Relaxed structures from a DFT study of a vacancy of Ga at the 180° domain wall on (21-30) in wurtzite GaN

They can include metastable forms and reference structures, such as a clean host or a free molecule. Learned potentials proposed many of the starting structures, and made any amorphous part.

The defect with the wall at one place (Ga107N108, charge -3), relaxed in r2SCAN+rVV10:
215
Lattice="10.3488 0 0 0 8.4054 0 -0.0001 2.9988 28.1843" pbc="T T T"
N 2.778 0.245 0.39
N 7.951 0.245 0.39
Ga 4.754 0.263 0.402
Ga 9.928 0.264 0.401
N 0.189 2.035 0.742
Ga 2.166 2.015 0.75
N 5.362 2.035 0.743
Ga 7.34 2.015 0.749
N 2.77 5.658 1.438
N 7.943 5.658 1.437
Ga 4.75 5.664 1.458
Ga 9.925 5.665 1.455
Ga 2.142 7.445 1.755
Ga 7.316 7.445 1.755
N 0.202 7.455 1.757
N 5.376 7.455 1.76
N 2.784 2.653 2.454
Ga 4.726 2.651 2.459
N 7.958 2.653 2.452
Ga 9.902 2.652 2.456
N 0.198 4.446 2.792
N 5.371 4.445 2.8
Ga 2.141 4.451 2.804
Ga 7.315 4.451 2.802
N 2.778 8.054 3.484
Ga 4.725 8.057 3.509
N 7.952 8.054 3.483
Ga 9.9 8.058 3.505
N 0.191 1.45 3.83
N 5.365 1.45 3.835
Ga 2.139 1.447 3.856
Ga 7.315 1.446 3.853
N 2.778 5.05 4.525
N 7.951 5.05 4.522
Ga 9.9 5.053 4.541
Ga 4.724 5.05 4.551
N 0.19 6.853 4.864
Ga 2.141 6.853 4.892
N 5.365 6.851 4.871
Ga 7.316 6.853 4.89
N 2.779 2.048 5.567
Ga 4.727 2.047 5.592
N 7.953 2.048 5.564
Ga 9.904 2.048 5.588
N 0.193 3.849 5.886
N 5.365 3.848 5.909
Ga 7.314 3.85 5.932
Ga 2.14 3.851 5.938
N 2.78 7.454 6.602
Ga 4.728 7.452 6.633
N 7.954 7.453 6.6
Ga 9.905 7.455 6.63
N 0.194 0.847 6.943
Ga 2.14 0.849 6.987
N 5.369 0.846 6.952
Ga 7.32 0.848 6.983
N 2.784 4.449 7.641
N 7.953 4.452 7.632
Ga 4.728 4.446 7.675
Ga 9.904 4.448 7.652
N 0.196 6.243 7.968
Ga 2.142 6.249 8.021
N 5.37 6.248 7.987
Ga 7.319 6.248 8.018
Ga 4.731 1.448 8.722
N 7.965 1.447 8.683
N 2.785 1.45 8.69
Ga 9.921 1.453 8.73
N 5.382 3.246 9.021
N 0.193 3.261 8.982
Ga 7.332 3.249 9.062
Ga 2.129 3.252 9.075
N 7.96 6.846 9.716
Ga 9.912 6.837 9.748
N 2.79 6.855 9.719
Ga 4.734 6.85 9.757
N 0.195 8.615 10.042
N 5.384 8.645 10.066
Ga 7.335 8.65 10.104
Ga 2.131 8.655 10.116
Ga 4.744 3.846 10.792
Ga 9.925 3.833 10.826
N 2.815 3.862 10.753
N 7.967 3.853 10.753
N 0.206 5.649 11.098
Ga 2.148 5.642 11.137
Ga 7.341 5.641 11.143
N 5.39 5.651 11.109
N 2.812 9.233 11.813
N 7.965 9.244 11.803
Ga 4.744 9.253 11.832
Ga 9.927 9.294 11.851
N 0.285 2.583 11.952
N 5.379 2.639 12.129
Ga 2.116 2.647 12.174
Ga 7.37 2.656 12.202
N 2.809 6.24 12.838
N 7.968 6.252 12.847
Ga 9.931 6.213 12.89
Ga 4.74 6.252 12.863
Ga 2.131 8.027 13.195
N 5.388 8.05 13.203
Ga 7.34 8.043 13.201
N 0.196 8.054 13.179
N 2.829 3.241 13.885
Ga 4.777 3.241 13.901
N 7.841 3.25 13.882
Ga 2.1 5.013 14.235
Ga 7.365 4.997 14.23
N 5.38 5.063 14.237
N 0.26 5.163 14.253
N 2.795 8.635 14.927
N 7.971 8.629 14.939
Ga 4.723 8.662 14.942
Ga 9.923 8.665 14.94
Ga 2.069 2.034 15.192
Ga 7.42 2.054 15.205
N 5.367 2.017 15.268
N 0.195 1.938 15.358
Ga 9.937 5.621 15.898
Ga 4.756 5.686 15.927
N 7.942 5.649 15.967
N 2.801 5.666 15.96
N 0.159 7.406 16.346
Ga 2.118 7.42 16.255
Ga 7.354 7.421 16.274
N 5.375 7.451 16.31
Ga 0.243 2.627 17.062
N 7.405 2.631 17.105
N 2.249 2.666 17.101
Ga 5.437 2.651 17.061
Ga 2.853 4.417 17.414
N 4.838 4.429 17.442
Ga 8.029 4.399 17.415
N 9.988 4.405 17.465
Ga 0.248 8.068 18.123
N 2.235 8.065 18.14
Ga 5.434 8.063 18.124
N 7.41 8.053 18.151
Ga 8.048 9.838 18.43
Ga 2.864 9.852 18.404
N 4.81 9.849 18.47
N 9.974 9.843 18.517
Ga 0.285 5.047 19.116
Ga 5.465 5.05 19.119
N 7.403 5.049 19.166
N 2.229 5.061 19.164
N 4.813 6.842 19.507
Ga 8.052 6.843 19.469
N 9.991 6.838 19.521
Ga 2.866 6.857 19.46
Ga 0.289 10.456 20.188
N 2.237 10.455 20.201
Ga 5.459 10.456 20.17
N 7.403 10.453 20.206
Ga 2.872 3.848 20.51
N 4.82 3.85 20.543
Ga 8.052 3.844 20.515
N 9.998 3.85 20.555
Ga 0.288 7.449 21.217
Ga 5.463 7.449 21.211
N 7.41 7.447 21.239
N 2.236 7.451 21.239
N 4.823 9.249 21.584
Ga 8.049 9.249 21.556
N 9.998 9.247 21.6
Ga 2.873 9.252 21.553
Ga 5.462 4.446 22.249
Ga 0.288 4.449 22.256
N 2.238 4.45 22.276
N 7.411 4.448 22.277
N 4.825 6.247 22.621
Ga 8.05 6.248 22.599
N 9.999 6.248 22.629
Ga 2.875 6.25 22.597
Ga 0.288 9.85 23.305
Ga 5.461 9.85 23.296
N 2.238 9.851 23.318
N 7.411 9.85 23.318
Ga 2.877 3.248 23.636
Ga 8.052 3.246 23.637
N 4.826 3.248 23.659
N 10 3.248 23.664
Ga 5.463 6.849 24.335
Ga 0.289 6.851 24.339
N 2.238 6.846 24.353
N 7.412 6.846 24.353
Ga 2.878 8.645 24.68
N 4.825 8.648 24.701
Ga 8.052 8.645 24.681
N 9.999 8.648 24.707
Ga 0.287 3.847 25.386
Ga 5.461 3.846 25.382
N 2.231 3.852 25.385
N 7.405 3.852 25.385
Ga 2.876 5.646 25.73
N 4.819 5.643 25.733
Ga 8.05 5.645 25.731
N 9.993 5.644 25.736
N 2.226 9.248 26.427
N 7.4 9.248 26.426
Ga 0.286 9.258 26.435
Ga 5.46 9.257 26.432
Ga 2.852 11.039 26.729
N 4.833 11.044 26.747
Ga 8.026 11.038 26.729
N 10.007 11.044 26.748
Ga 0.262 6.282 27.44
N 2.24 6.261 27.444
Ga 5.436 6.282 27.439
N 7.413 6.261 27.443
Ga 2.848 8.034 27.786
Ga 8.022 8.034 27.785
N 4.825 8.052 27.795
N 9.998 8.052 27.794

The defect with the wall at one place (Ga107N108, charge -3), relaxed in r2SCAN+rVV10:
215
Lattice="10.3488 0 0 0 8.4054 0 -0.0001 2.9988 28.1843" pbc="T T T"
N 2.775 0.245 0.391
N 7.949 0.245 0.39
Ga 4.751 0.262 0.402
Ga 9.926 0.263 0.401
N 0.187 2.035 0.741
Ga 2.164 2.015 0.749
N 5.36 2.035 0.742
Ga 7.338 2.015 0.748
N 2.769 5.659 1.438
N 7.942 5.659 1.437
Ga 4.749 5.663 1.458
Ga 9.923 5.665 1.455
Ga 2.141 7.446 1.756
Ga 7.315 7.445 1.755
N 0.201 7.455 1.756
N 5.375 7.454 1.759
N 2.783 2.653 2.453
Ga 4.726 2.651 2.458
N 7.957 2.653 2.451
Ga 9.901 2.652 2.455
N 0.197 4.445 2.792
N 5.37 4.444 2.8
Ga 2.141 4.451 2.804
Ga 7.314 4.451 2.802
N 2.777 8.054 3.484
Ga 4.725 8.056 3.508
N 7.952 8.054 3.483
Ga 9.9 8.058 3.505
N 0.191 1.45 3.829
N 5.365 1.45 3.834
Ga 2.14 1.447 3.855
Ga 7.315 1.447 3.853
N 2.779 5.05 4.526
N 7.952 5.05 4.522
Ga 9.9 5.052 4.541
Ga 4.725 5.05 4.551
N 0.191 6.852 4.864
Ga 2.142 6.853 4.892
N 5.366 6.851 4.87
Ga 7.317 6.852 4.89
N 2.78 2.049 5.566
Ga 4.728 2.047 5.591
N 7.954 2.049 5.563
Ga 9.905 2.048 5.587
N 0.195 3.849 5.887
N 5.367 3.847 5.909
Ga 7.316 3.85 5.932
Ga 2.141 3.851 5.939
N 2.783 7.454 6.602
Ga 4.73 7.451 6.633
N 7.956 7.452 6.6
Ga 9.908 7.455 6.63
N 0.196 0.847 6.942
Ga 2.142 0.85 6.986
N 5.372 0.846 6.95
Ga 7.323 0.848 6.981
N 2.787 4.449 7.643
N 7.956 4.451 7.633
Ga 4.731 4.446 7.675
Ga 9.907 4.448 7.653
N 0.199 6.243 7.969
Ga 2.146 6.249 8.021
N 5.373 6.247 7.987
Ga 7.322 6.248 8.018
Ga 4.735 1.448 8.719
N 7.969 1.448 8.681
N 2.789 1.451 8.689
Ga 9.925 1.453 8.728
N 5.386 3.246 9.021
N 0.197 3.261 8.983
Ga 7.337 3.249 9.063
Ga 2.133 3.251 9.078
N 7.965 6.845 9.717
Ga 9.917 6.837 9.748
N 2.795 6.854 9.719
Ga 4.739 6.848 9.757
N 0.201 8.616 10.04
N 5.389 8.644 10.063
Ga 7.34 8.65 10.101
Ga 2.137 8.655 10.114
Ga 4.748 3.846 10.791
Ga 9.932 3.834 10.829
N 2.818 3.86 10.758
N 7.974 3.852 10.755
Ga 2.155 5.642 11.137
N 5.396 5.65 11.111
Ga 7.347 5.641 11.143
N 0.213 5.651 11.099
N 2.818 9.233 11.811
N 7.974 9.245 11.798
Ga 4.748 9.252 11.828
Ga 9.935 9.296 11.847
N 0.289 2.586 11.961
N 5.386 2.635 12.126
Ga 2.121 2.644 12.187
Ga 7.379 2.655 12.205
N 2.816 6.241 12.839
N 7.977 6.252 12.848
Ga 4.749 6.25 12.87
Ga 9.942 6.213 12.895
Ga 2.141 8.032 13.196
Ga 7.353 8.047 13.199
N 0.205 8.058 13.176
N 5.401 8.051 13.196
N 2.84 3.233 13.894
Ga 4.795 3.244 13.892
N 7.822 3.238 13.895
Ga 2.107 5.01 14.225
Ga 7.373 4.997 14.223
N 5.38 5.068 14.249
N 0.267 5.175 14.266
N 2.811 8.63 14.924
Ga 4.739 8.644 14.935
N 7.98 8.639 14.934
Ga 9.94 8.665 14.934
Ga 7.37 2.055 15.24
Ga 2.112 2.041 15.26
N 5.385 2.014 15.298
N 0.285 1.894 15.439
Ga 9.926 5.605 15.926
N 2.81 5.644 15.993
N 7.974 5.64 15.986
Ga 4.732 5.654 15.968
Ga 2.118 7.421 16.244
N 0.157 7.401 16.334
N 5.378 7.434 16.299
Ga 7.362 7.425 16.262
Ga 9.934 2.659 16.932
N 7.945 2.648 17.01
N 2.812 2.677 16.999
Ga 4.763 2.677 16.966
Ga 2.151 4.426 17.305
N 5.38 4.446 17.348
Ga 7.354 4.422 17.306
N 0.184 4.427 17.366
N 7.401 8.047 18.141
Ga 0.239 8.085 18.104
N 2.224 8.057 18.131
Ga 5.432 8.064 18.108
Ga 2.833 9.826 18.442
N 4.817 9.828 18.492
Ga 8.019 9.82 18.467
N 9.967 9.831 18.536
Ga 0.248 5.059 19.16
N 2.23 5.062 19.188
Ga 5.433 5.059 19.159
N 7.41 5.056 19.189
Ga 2.858 6.847 19.45
N 4.802 6.848 19.502
Ga 8.046 6.84 19.462
N 9.98 6.849 19.513
Ga 0.276 10.455 20.179
N 2.222 10.459 20.201
Ga 5.45 10.453 20.167
N 7.388 10.458 20.213
N 4.807 3.843 20.545
Ga 8.042 3.846 20.511
Ga 2.862 3.851 20.505
N 9.983 3.845 20.559
Ga 0.281 7.456 21.212
N 2.229 7.454 21.234
Ga 5.455 7.454 21.208
N 7.401 7.452 21.236
Ga 8.043 9.249 21.561
Ga 2.865 9.251 21.555
N 4.814 9.251 21.587
N 9.99 9.251 21.604
Ga 0.282 4.449 22.259
N 2.23 4.448 22.277
Ga 5.456 4.446 22.253
N 7.403 4.448 22.278
N 4.817 6.248 22.617
Ga 8.042 6.25 22.595
N 9.992 6.25 22.624
Ga 2.866 6.251 22.592
Ga 5.455 9.85 23.298
Ga 0.281 9.851 23.307
N 2.232 9.853 23.317
N 7.404 9.852 23.32
Ga 2.871 3.249 23.637
Ga 8.045 3.248 23.638
N 4.819 3.248 23.659
N 9.993 3.249 23.665
Ga 5.457 6.85 24.332
Ga 0.282 6.851 24.336
N 2.232 6.847 24.35
N 7.406 6.846 24.351
Ga 2.872 8.645 24.679
N 4.82 8.648 24.702
Ga 8.046 8.645 24.681
N 9.994 8.648 24.708
Ga 0.282 3.847 25.386
Ga 5.456 3.846 25.383
N 2.226 3.853 25.386
N 7.4 3.853 25.386
Ga 2.87 5.647 25.729
N 4.813 5.644 25.731
Ga 8.045 5.646 25.729
N 9.988 5.644 25.734
N 2.222 9.248 26.426
N 7.395 9.248 26.427
Ga 0.282 9.257 26.435
Ga 5.455 9.257 26.432
Ga 2.848 11.039 26.729
N 4.828 11.044 26.746
Ga 8.022 11.039 26.73
N 10.002 11.044 26.748
Ga 0.259 6.282 27.439
N 2.236 6.262 27.443
Ga 5.432 6.282 27.438
N 7.409 6.262 27.443
Ga 2.845 8.035 27.786
Ga 8.018 8.034 27.785
N 4.821 8.052 27.795
N 9.995 8.052 27.794
